Relaxed point defects in Ga2GeAs2 (R3m)

Each is one defect in a periodic cell, named by the atoms that it adds and removes. Nearby atoms may have rearranged, and its site needn't be the most stable one. Unless it was free, the lattice is the bulk crystal's, which may come from another functional.

One interstitial H atom (As12Ga12Ge6H), relaxed in r2SCAN with the lattice free:
31
Lattice="0 6.9904 -0.0041 -6.067 -10.4857 0.0061 0 -16.3207 16.6039" pbc="T T T"
Ga -6.022 -3.469 0.016
Ga -3.997 0.027 0.014
H -1.976 -3.467 1.309
Ge -6.022 -10.467 2.514
Ge -3.997 -6.972 2.512
Ge -1.976 -3.475 2.924
Ge -5.957 -8.17 3.405
Ge -4.063 -4.675 3.403
Ge -1.976 -1.069 3.403
As -6.007 -15.136 5.881
As -4.012 -11.641 5.879
As -1.976 -8.122 5.878
Ga -6.027 -12.801 6.693
Ga -3.992 -9.306 6.691
Ga -1.976 -5.796 6.684
As -6.024 -12.803 9.147
As -3.995 -9.308 9.145
As -1.976 -5.804 9.134
Ga -6.024 -17.456 9.956
Ga -3.996 -13.961 9.954
Ga -1.976 -10.47 9.963
As -6.032 -17.453 12.417
As -3.987 -13.958 12.415
As -1.976 -10.484 12.42
Ga -6.001 -22.108 13.227
Ga -4.019 -18.613 13.225
Ga -1.976 -15.148 13.223
As -5.972 -22.095 15.701
As -4.048 -18.6 15.699
As -1.976 -15.186 15.697
Ga -1.976 -12.799 16.168
